Relaxed structures from a DFT study of HNMe2 adsorbed on GaN(0001), with NH2 on three in four of the top Ga atoms and NH3 on the rest

They can include metastable forms and reference structures, such as a clean host or a free molecule. Learned potentials proposed many of the starting structures, and made any amorphous part.

A slab (C2Ga48H43N61), relaxed in r2SCAN+rVV10 with the first 57 atoms held:
154
Lattice="11.0056 0 0 -5.5028 9.5311 0 0 0 33" pbc="T T F"
H 1.828 0.011 5
H -0.904 1.588 5
H 1.828 3.165 5
H 7.331 3.188 5
H 4.598 4.766 5
H 7.33 6.342 5
H 1.827 6.365 5
H -0.904 7.942 5
H 1.828 9.52 5
N 7.339 0.003 6.02
N 4.586 1.588 5.954
N 10.085 1.588 6.02
N 1.836 3.18 6.02
N 7.339 3.174 6.02
N -0.917 4.766 5.954
N 4.582 4.766 6.02
N -3.667 6.357 6.02
N 1.836 6.351 6.02
N -0.921 7.942 6.02
N 4.586 7.943 5.954
N -3.667 9.528 6.02
Ga 3.708 0.068 6.603
Ga 0.917 1.588 6.64
Ga 6.341 1.589 6.604
Ga 3.708 3.109 6.603
Ga -1.795 3.245 6.604
Ga 0.839 4.766 6.603
Ga 6.42 4.766 6.64
Ga -1.795 6.286 6.603
Ga 3.708 6.422 6.603
Ga 0.917 7.943 6.64
Ga 6.342 7.943 6.603
Ga 3.708 9.463 6.604
N 3.668 0 8.56
N 9.171 0 8.56
N 0.917 1.589 8.56
N 6.42 1.589 8.56
N -1.834 3.177 8.56
N 3.668 3.177 8.56
N 0.917 4.766 8.56
N 6.42 4.766 8.56
N -1.834 6.354 8.56
N 3.668 6.354 8.56
N -4.586 7.943 8.56
N 0.917 7.943 8.56
Ga 1.834 0 9.198
Ga 7.337 0 9.198
Ga -0.917 1.589 9.198
Ga 4.586 1.589 9.198
Ga 1.834 3.177 9.198
Ga 7.337 3.177 9.198
Ga -0.917 4.766 9.198
Ga 4.586 4.766 9.198
Ga -3.668 6.354 9.198
Ga 1.834 6.354 9.198
Ga -0.917 7.943 9.198
Ga 4.586 7.943 9.198
N 1.835 0.004 11.142
N -0.912 1.587 11.138
N 4.586 1.587 11.147
N 1.831 3.173 11.137
N 7.336 3.182 11.139
N -0.919 4.766 11.147
N 4.592 4.764 11.137
N 1.832 6.36 11.137
N 7.334 6.352 11.142
N -0.914 7.941 11.142
N 4.588 7.944 11.146
N 1.831 9.528 11.138
Ga 9.167 0.005 11.782
Ga 0.917 1.588 11.804
Ga 6.427 1.59 11.782
Ga 3.665 3.182 11.778
Ga 9.17 3.171 11.782
Ga 0.923 4.767 11.778
Ga 6.42 4.766 11.805
Ga 3.667 6.348 11.778
Ga -1.84 6.358 11.789
Ga -4.579 7.946 11.788
Ga 0.917 7.943 11.804
Ga -1.835 9.525 11.789
N 9.162 0.007 13.725
N 0.918 1.588 13.743
N 6.431 1.593 13.726
N 3.662 3.182 13.718
N 9.17 3.166 13.726
N 0.926 4.769 13.718
N 6.421 4.766 13.744
N 3.668 6.346 13.718
N -1.846 6.355 13.738
N 0.917 7.943 13.743
N -4.579 7.953 13.738
N -1.829 9.521 13.738
Ga 4.589 1.594 14.282
Ga -0.913 4.76 14.281
Ga 4.579 7.942 14.281
Ga 1.845 0.012 14.407
Ga -0.911 1.581 14.398
Ga 1.83 3.18 14.395
Ga 7.341 3.186 14.398
Ga 4.586 4.76 14.395
Ga 1.84 6.357 14.395
Ga 7.322 6.359 14.408
Ga -0.913 7.927 14.407
Ga 1.825 9.53 14.398
N 7.231 0.043 16.319
N 1.925 0.183 16.307
N 10.106 1.47 16.318
N 4.606 1.65 16.277
N 1.735 3.208 16.311
N 7.43 3.251 16.319
N -0.872 4.72 16.277
N 4.608 4.662 16.311
N 7.135 6.337 16.308
N 1.916 6.423 16.311
N -0.789 7.777 16.304
N 4.528 7.928 16.277
H 5.445 1.15 16.605
H 3.744 1.2 16.608
H 1.845 2.232 16.598
H 4.627 2.646 16.56
H -1.726 4.246 16.605
H -0.021 4.202 16.56
H 5.396 5.245 16.602
H -0.827 5.692 16.605
H 1.016 6.816 16.6
H 3.655 7.447 16.562
H 5.35 7.405 16.604
H 4.541 8.905 16.603
H 0.997 0.277 16.708
H 8.081 0.463 16.686
H -0.094 1.986 16.663
H 9.322 2.001 16.689
H 7.37 2.306 16.689
H 2.567 3.651 16.691
H 6.574 3.682 16.663
H 3.807 5.159 16.69
H 1.883 5.481 16.69
H 7.503 5.471 16.694
H -0.225 8.53 16.687
H 1.783 8.618 16.663
H -3.412 7.082 16.82
H -1.654 7.787 16.833
H -3.135 8.954 16.809
N -2.67 7.919 18.867
H 3.036 0.466 19.015
H -2.666 5.827 19
H -1.069 6.589 18.969
H -0.947 9.093 18.968
H -3.643 7.966 19.149
C -2.085 6.678 19.36
C -1.966 9.094 19.365
H -2.031 6.628 20.457
H -1.897 9.127 20.463

A slab (C2Ga48H43N61), relaxed in r2SCAN+rVV10 with the first 57 atoms held:
154
Lattice="11.0056 0 0 -5.5028 9.5311 0 0 0 33" pbc="T T F"
H 1.828 0.011 5
H -0.904 1.588 5
H 1.828 3.165 5
H 7.331 3.188 5
H 4.598 4.766 5
H 7.33 6.342 5
H 1.827 6.365 5
H -0.904 7.942 5
H 1.828 9.52 5
N 7.339 0.003 6.02
N 4.586 1.588 5.954
N 10.085 1.588 6.02
N 1.836 3.18 6.02
N 7.339 3.174 6.02
N -0.917 4.766 5.954
N 4.582 4.766 6.02
N -3.667 6.357 6.02
N 1.836 6.351 6.02
N -0.921 7.942 6.02
N 4.586 7.943 5.954
N -3.667 9.528 6.02
Ga 3.708 0.068 6.603
Ga 0.917 1.588 6.64
Ga 6.341 1.589 6.604
Ga 3.708 3.109 6.603
Ga -1.795 3.245 6.604
Ga 0.839 4.766 6.603
Ga 6.42 4.766 6.64
Ga -1.795 6.286 6.603
Ga 3.708 6.422 6.603
Ga 0.917 7.943 6.64
Ga 6.342 7.943 6.603
Ga 3.708 9.463 6.604
N 3.668 0 8.56
N 9.171 0 8.56
N 0.917 1.589 8.56
N 6.42 1.589 8.56
N -1.834 3.177 8.56
N 3.668 3.177 8.56
N 0.917 4.766 8.56
N 6.42 4.766 8.56
N -1.834 6.354 8.56
N 3.668 6.354 8.56
N -4.586 7.943 8.56
N 0.917 7.943 8.56
Ga 1.834 0 9.198
Ga 7.337 0 9.198
Ga -0.917 1.589 9.198
Ga 4.586 1.589 9.198
Ga 1.834 3.177 9.198
Ga 7.337 3.177 9.198
Ga -0.917 4.766 9.198
Ga 4.586 4.766 9.198
Ga -3.668 6.354 9.198
Ga 1.834 6.354 9.198
Ga -0.917 7.943 9.198
Ga 4.586 7.943 9.198
N 1.834 0.004 11.142
N -0.912 1.587 11.139
N 4.586 1.586 11.146
N 1.83 3.173 11.137
N 7.335 3.182 11.139
N -0.919 4.766 11.147
N 4.591 4.764 11.137
N 1.832 6.359 11.137
N 7.333 6.352 11.142
N -0.914 7.94 11.142
N 4.587 7.944 11.146
N 1.831 9.527 11.138
Ga 9.166 0.005 11.782
Ga 0.917 1.588 11.804
Ga 6.426 1.59 11.782
Ga 3.664 3.181 11.778
Ga 9.169 3.17 11.782
Ga 0.923 4.767 11.778
Ga 6.42 4.766 11.804
Ga 3.667 6.348 11.778
Ga -1.84 6.358 11.788
Ga -4.58 7.946 11.788
Ga 0.917 7.943 11.804
Ga -1.835 9.524 11.788
N 9.162 0.006 13.725
N 0.917 1.588 13.743
N 6.43 1.593 13.726
N 3.662 3.182 13.718
N 9.17 3.165 13.726
N 0.925 4.769 13.718
N 6.42 4.766 13.743
N 3.667 6.345 13.718
N -1.847 6.354 13.738
N 0.916 7.942 13.743
N -4.58 7.953 13.737
N -1.829 9.521 13.738
Ga 4.588 1.594 14.282
Ga -0.914 4.76 14.281
Ga 4.579 7.942 14.281
Ga 1.845 0.012 14.406
Ga -0.912 1.581 14.397
Ga 1.829 3.18 14.395
Ga 7.34 3.186 14.398
Ga 4.585 4.759 14.395
Ga 1.839 6.357 14.395
Ga 7.321 6.359 14.406
Ga -0.914 7.926 14.407
Ga 1.825 9.529 14.398
N 7.23 0.042 16.319
N 1.924 0.183 16.307
N 10.105 1.47 16.317
N 4.603 1.647 16.278
N 1.734 3.208 16.311
N 7.428 3.25 16.319
N -0.874 4.721 16.277
N 4.607 4.661 16.311
N 7.134 6.334 16.306
N 1.915 6.423 16.311
N -0.791 7.777 16.305
N 4.528 7.927 16.277
H 5.442 1.147 16.606
H 3.74 1.196 16.606
H 1.844 2.233 16.599
H 4.623 2.643 16.562
H -1.727 4.248 16.607
H -0.023 4.204 16.561
H 5.395 5.244 16.602
H -0.829 5.694 16.604
H 1.016 6.816 16.6
H 3.656 7.447 16.562
H 5.351 7.404 16.603
H 4.541 8.904 16.603
H 0.995 0.281 16.706
H 8.081 0.462 16.686
H -0.096 1.988 16.662
H 9.321 2.001 16.688
H 7.369 2.304 16.689
H 2.567 3.651 16.691
H 6.57 3.678 16.662
H 3.806 5.159 16.69
H 1.882 5.48 16.69
H 7.499 5.467 16.688
H -0.226 8.53 16.687
H 1.783 8.617 16.662
H -3.41 7.076 16.82
H -1.657 7.788 16.833
H -3.143 8.95 16.809
N -2.689 7.912 18.866
H 3.082 0.452 19.014
H -2.758 5.822 19.001
H -1.135 6.527 18.984
H -0.931 9.03 18.987
H -3.663 7.991 19.134
C -2.152 6.652 19.366
C -1.954 9.064 19.372
H -2.11 6.603 20.464
H -1.898 9.097 20.47

A slab (C2Ga48H43N61), relaxed in r2SCAN+rVV10 with the first 57 atoms held:
154
Lattice="11.0056 0 0 -5.5028 9.5311 0 0 0 33" pbc="T T F"
H 1.828 0.011 5
H -0.904 1.588 5
H 1.828 3.165 5
H 7.331 3.188 5
H 4.598 4.766 5
H 7.33 6.342 5
H 1.827 6.365 5
H -0.904 7.942 5
H 1.828 9.52 5
N 7.339 0.003 6.02
N 4.586 1.588 5.954
N 10.085 1.588 6.02
N 1.836 3.18 6.02
N 7.339 3.174 6.02
N -0.917 4.766 5.954
N 4.582 4.766 6.02
N -3.667 6.357 6.02
N 1.836 6.351 6.02
N -0.921 7.942 6.02
N 4.586 7.943 5.954
N -3.667 9.528 6.02
Ga 3.708 0.068 6.603
Ga 0.917 1.588 6.64
Ga 6.341 1.589 6.604
Ga 3.708 3.109 6.603
Ga -1.795 3.245 6.604
Ga 0.839 4.766 6.603
Ga 6.42 4.766 6.64
Ga -1.795 6.286 6.603
Ga 3.708 6.422 6.603
Ga 0.917 7.943 6.64
Ga 6.342 7.943 6.603
Ga 3.708 9.463 6.604
N 3.668 0 8.56
N 9.171 0 8.56
N 0.917 1.589 8.56
N 6.42 1.589 8.56
N -1.834 3.177 8.56
N 3.668 3.177 8.56
N 0.917 4.766 8.56
N 6.42 4.766 8.56
N -1.834 6.354 8.56
N 3.668 6.354 8.56
N -4.586 7.943 8.56
N 0.917 7.943 8.56
Ga 1.834 0 9.198
Ga 7.337 0 9.198
Ga -0.917 1.589 9.198
Ga 4.586 1.589 9.198
Ga 1.834 3.177 9.198
Ga 7.337 3.177 9.198
Ga -0.917 4.766 9.198
Ga 4.586 4.766 9.198
Ga -3.668 6.354 9.198
Ga 1.834 6.354 9.198
Ga -0.917 7.943 9.198
Ga 4.586 7.943 9.198
N 1.835 0.003 11.144
N -0.912 1.586 11.137
N 4.586 1.586 11.147
N 1.83 3.172 11.136
N 7.337 3.183 11.137
N -0.919 4.767 11.146
N 4.592 4.764 11.137
N 1.831 6.36 11.136
N 7.334 6.354 11.144
N -0.915 7.941 11.145
N 4.586 7.944 11.146
N 1.829 9.529 11.137
Ga 9.164 0.005 11.78
Ga 0.917 1.587 11.804
Ga 6.427 1.593 11.782
Ga 3.664 3.181 11.778
Ga 9.171 3.169 11.781
Ga 0.924 4.766 11.777
Ga 6.421 4.766 11.803
Ga 3.666 6.348 11.777
Ga -1.84 6.356 11.791
Ga -4.582 7.947 11.79
Ga 0.917 7.944 11.803
Ga -1.834 9.526 11.793
N 9.157 0.005 13.721
N 0.918 1.585 13.742
N 6.431 1.601 13.723
N 3.662 3.184 13.716
N 9.176 3.162 13.723
N 0.928 4.767 13.715
N 6.421 4.767 13.743
N 3.664 6.343 13.715
N -1.845 6.35 13.745
N 0.917 7.945 13.742
N -4.586 7.953 13.741
N -1.827 9.523 13.749
Ga 4.588 1.6 14.289
Ga -0.908 4.754 14.283
Ga 4.57 7.941 14.282
Ga 1.843 0.009 14.411
Ga 7.325 0.004 14.395
Ga 10.095 1.575 14.397
Ga 1.831 3.178 14.395
Ga 7.348 3.189 14.397
Ga 4.585 4.761 14.393
Ga 1.837 6.356 14.394
Ga 7.318 6.356 14.402
Ga -0.907 7.927 14.406
N 7.2 0.101 16.31
N 1.921 0.163 16.304
N 10.093 1.425 16.314
N 4.699 1.702 16.273
N 1.74 3.188 16.309
N 7.491 3.291 16.313
N -0.851 4.673 16.276
N 4.621 4.671 16.308
N 1.898 6.43 16.308
N 7.11 6.432 16.306
N -0.86 7.732 16.31
N 4.455 7.937 16.274
H 5.574 1.219 16.548
H 4.725 2.712 16.521
H -0.008 4.127 16.541
H 3.561 7.472 16.532
H 1.849 2.2 16.563
H -1.721 4.206 16.586
H 5.409 5.262 16.586
H -0.777 5.625 16.644
H 1 6.837 16.586
H 5.245 7.402 16.644
H -1.786 7.491 16.646
H 4.477 8.92 16.587
H 8.088 0.422 16.687
H 3.908 1.261 16.741
H -0.068 1.86 16.675
H 9.349 2.005 16.694
H 7.388 2.358 16.704
H 2.572 3.624 16.698
H 6.685 3.791 16.678
H 3.817 5.157 16.696
H 1.86 5.491 16.695
H -3.664 7.356 16.656
H 1.596 8.696 16.693
H 1.052 0.075 16.816
H 7.634 5.746 16.838
H -0.589 8.565 16.823
H -2.853 9.2 16.805
N 3.908 0.171 18.954
H 5.895 0.812 19.015
H 2.257 1.462 19.003
H 3.831 2.258 18.984
H 0.175 8.602 19.173
H -2.147 8.916 19.28
C 3.275 1.409 19.391
C 5.267 0.039 19.463
H 3.248 1.524 20.485
H 5.335 0.139 20.558

A slab (C2Ga48H43N61), relaxed in r2SCAN+rVV10 with the first 57 atoms held:
154
Lattice="11.0056 0 0 -5.5028 9.5311 0 0 0 33" pbc="T T F"
H 1.828 0.011 5
H -0.904 1.588 5
H 1.828 3.165 5
H 7.331 3.188 5
H 4.598 4.766 5
H 7.33 6.342 5
H 1.827 6.365 5
H -0.904 7.942 5
H 1.828 9.52 5
N 7.339 0.003 6.02
N 4.586 1.588 5.954
N 10.085 1.588 6.02
N 1.836 3.18 6.02
N 7.339 3.174 6.02
N -0.917 4.766 5.954
N 4.582 4.766 6.02
N -3.667 6.357 6.02
N 1.836 6.351 6.02
N -0.921 7.942 6.02
N 4.586 7.943 5.954
N -3.667 9.528 6.02
Ga 3.708 0.068 6.603
Ga 0.917 1.588 6.64
Ga 6.341 1.589 6.604
Ga 3.708 3.109 6.603
Ga -1.795 3.245 6.604
Ga 0.839 4.766 6.603
Ga 6.42 4.766 6.64
Ga -1.795 6.286 6.603
Ga 3.708 6.422 6.603
Ga 0.917 7.943 6.64
Ga 6.342 7.943 6.603
Ga 3.708 9.463 6.604
N 3.668 0 8.56
N 9.171 0 8.56
N 0.917 1.589 8.56
N 6.42 1.589 8.56
N -1.834 3.177 8.56
N 3.668 3.177 8.56
N 0.917 4.766 8.56
N 6.42 4.766 8.56
N -1.834 6.354 8.56
N 3.668 6.354 8.56
N -4.586 7.943 8.56
N 0.917 7.943 8.56
Ga 1.834 0 9.198
Ga 7.337 0 9.198
Ga -0.917 1.589 9.198
Ga 4.586 1.589 9.198
Ga 1.834 3.177 9.198
Ga 7.337 3.177 9.198
Ga -0.917 4.766 9.198
Ga 4.586 4.766 9.198
Ga -3.668 6.354 9.198
Ga 1.834 6.354 9.198
Ga -0.917 7.943 9.198
Ga 4.586 7.943 9.198
N 1.836 0.003 11.144
N -0.912 1.585 11.137
N 4.586 1.587 11.146
N 1.83 3.172 11.136
N 7.337 3.182 11.137
N -0.919 4.766 11.146
N 4.592 4.764 11.136
N 1.831 6.36 11.137
N 7.334 6.354 11.145
N -0.916 7.939 11.144
N 4.587 7.944 11.146
N 1.829 9.527 11.137
Ga 9.164 0.004 11.781
Ga 0.917 1.587 11.803
Ga 6.427 1.592 11.781
Ga 3.664 3.182 11.777
Ga 9.172 3.168 11.781
Ga 0.923 4.767 11.777
Ga 6.421 4.765 11.802
Ga 3.666 6.348 11.777
Ga -1.84 6.356 11.792
Ga -4.582 7.946 11.792
Ga 0.915 7.943 11.805
Ga -1.833 9.525 11.791
N 9.154 0.004 13.723
N 0.917 1.586 13.743
N 6.431 1.598 13.722
N 3.661 3.185 13.715
N 9.177 3.16 13.72
N 0.927 4.767 13.715
N 6.421 4.763 13.74
N -1.845 6.349 13.747
N 3.664 6.343 13.716
N 0.912 7.943 13.744
N -4.585 7.954 13.745
N -1.825 9.524 13.745
Ga 4.591 1.603 14.283
Ga -0.909 4.753 14.287
Ga 4.57 7.94 14.284
Ga 1.845 0.014 14.404
Ga 7.321 0.001 14.398
Ga 10.093 1.573 14.397
Ga 1.831 3.18 14.392
Ga 7.348 3.185 14.395
Ga 4.586 4.761 14.394
Ga 7.318 6.35 14.404
Ga 1.836 6.355 14.393
Ga -0.914 7.926 14.411
N 7.178 0.078 16.314
N 1.995 0.169 16.309
N 10.102 1.41 16.313
N 4.644 1.704 16.275
N 1.738 3.2 16.307
N 7.5 3.251 16.307
N -0.863 4.635 16.274
N 4.622 4.673 16.308
N 1.893 6.431 16.308
N 7.113 6.436 16.302
N -0.843 7.749 16.311
N 4.456 7.938 16.277
H 4.697 2.71 16.534
H -0.005 4.105 16.527
H 3.559 7.481 16.534
H 5.481 1.184 16.587
H 3.782 1.296 16.645
H 1.848 2.222 16.586
H -1.721 4.138 16.572
H 5.426 5.247 16.58
H 0.985 6.823 16.575
H -3.719 7.392 16.595
H 4.487 8.924 16.587
H 8.043 0.445 16.702
H -0.072 1.867 16.678
H 9.341 1.972 16.689
H 7.302 2.332 16.695
H 2.566 3.647 16.691
H 6.768 3.841 16.69
H 3.83 5.18 16.696
H 1.867 5.492 16.696
H -0.827 5.563 16.697
H -1.702 7.435 16.747
H 5.237 7.395 16.653
H 1.637 8.661 16.679
H -2.842 9.044 16.701
H 1.129 0.094 16.832
H -0.494 8.55 16.825
H -3.274 5.862 16.869
N -2.227 5.931 18.972
H 8.285 3.899 19.084
H 6.913 5.003 19.054
H -3.63 7.471 19.062
H -1.943 8 19.148
H -1.271 5.753 19.26
C 7.92 4.857 19.453
C -2.646 7.231 19.474
H 7.845 4.816 20.551
H -2.726 7.275 20.572
